Relaxed surfaces of IrPd4Co4 (I4/mmm)

Miller indices refer to the conventional cell with roughly a = 2.7 Å, c = 33.2 Å. A slab's termination, or an adsorbate's site, needn't be the most stable one. Unless it was free, the lattice is the bulk crystal's, which may come from another functional.

A (001) slab (4 Co, 1 Ir and 4 Pd atoms, net moment 10.3 μB), relaxed in r2SCAN with the first 5 atoms held:
9
Lattice="2.7149 0 0 0 2.7149 0 0 0 28.4356" pbc="T T F"
Pd 0 0 5.933
Co 1.357 1.357 7.693
Co 0 0 9.094
Pd 1.357 1.357 10.88
Pd 0 0 12.944
Co 1.357 1.357 14.732
Ir 0 0 16.476
Co 1.357 1.357 18.258
Pd 0 0 20.008

A (001) slab with O added as an adsorbate (20 Co, 5 Ir, 1 O and 20 Pd atoms, net moment 51.8 μB), relaxed in r2SCAN with the first 25 atoms held:
46
Lattice="2.7149 5.4298 0 -5.4298 2.7149 0 0 0 28.4356" pbc="T T F"
Pd 0 0 5.923
Pd -2.715 2.715 5.923
Pd 0 2.715 5.923
Pd -2.715 5.43 5.923
Pd 0 5.43 5.923
Co -1.357 1.357 7.673
Co -4.072 4.072 7.673
Co -1.357 4.072 7.673
Co 1.357 4.072 7.673
Co -1.357 6.787 7.673
Ir 0 0 9.451
Ir -2.715 2.715 9.451
Ir 0 2.715 9.451
Ir -2.715 5.43 9.451
Ir 0 5.43 9.451
Co -1.357 1.357 11.208
Co -4.072 4.072 11.208
Co -1.357 4.072 11.208
Co 1.357 4.072 11.208
Co -1.357 6.787 11.208
Pd 0 0 12.992
Pd -2.715 2.715 12.992
Pd 0 2.715 12.992
Pd -2.715 5.43 12.992
Pd 0 5.43 12.992
Pd -1.357 4.072 15.022
Pd -1.367 1.358 15.065
Pd -4.072 4.082 15.065
Pd 1.357 4.063 15.065
Pd -1.348 6.786 15.065
Co 0 0 16.768
Co -2.658 2.742 16.857
Co -0.027 2.772 16.857
Co -2.688 5.373 16.857
Co -0.057 5.403 16.857
Co -1.357 4.072 18.225
Co -1.288 1.261 18.274
Co -4.169 4.003 18.274
Co 1.454 4.142 18.274
Co -1.427 6.883 18.274
Pd -2.689 2.695 20.02
Pd 0.02 2.741 20.02
Pd -2.735 5.403 20.02
Pd -0.026 5.449 20.02
Pd 0 0 20.111
O -1.357 4.072 20.987

A (001) slab with O added as an adsorbate (20 Co, 5 Ir, 1 O and 20 Pd atoms, net moment 52.1 μB), relaxed in r2SCAN with the first 25 atoms held:
46
Lattice="2.7149 5.4298 0 -5.4298 2.7149 0 0 0 28.4356" pbc="T T F"
Pd 0 0 5.933
Pd -2.715 2.715 5.933
Pd 0 2.715 5.933
Pd -2.715 5.43 5.933
Pd 0 5.43 5.933
Co -1.357 1.357 7.693
Co -4.072 4.072 7.693
Co -1.357 4.072 7.693
Co 1.357 4.072 7.693
Co -1.357 6.787 7.693
Co 0 0 9.094
Co -2.715 2.715 9.094
Co 0 2.715 9.094
Co -2.715 5.43 9.094
Co 0 5.43 9.094
Pd -1.357 1.357 10.88
Pd -4.072 4.072 10.88
Pd -1.357 4.072 10.88
Pd 1.357 4.072 10.88
Pd -1.357 6.787 10.88
Pd 0 0 12.944
Pd -2.715 2.715 12.944
Pd 0 2.715 12.944
Pd -2.715 5.43 12.944
Pd 0 5.43 12.944
Co -1.357 1.357 14.739
Co -4.081 4.069 14.729
Co -1.354 4.063 14.729
Co 1.354 4.081 14.729
Co -1.348 6.791 14.729
Ir -2.718 2.718 16.477
Ir 0.003 2.718 16.477
Ir -2.715 5.43 16.488
Ir -0.003 5.426 16.477
Ir -2.711 8.142 16.477
Co -1.357 1.357 18.255
Co -4.054 4.06 18.266
Co -1.346 4.091 18.266
Co 1.346 4.054 18.266
Co -1.376 6.799 18.266
Pd -2.715 5.43 20.003
Pd 0.004 0.007 20.06
Pd -2.719 2.708 20.06
Pd -0.007 2.719 20.06
Pd 0.007 5.426 20.06
O -1.357 1.357 21.031
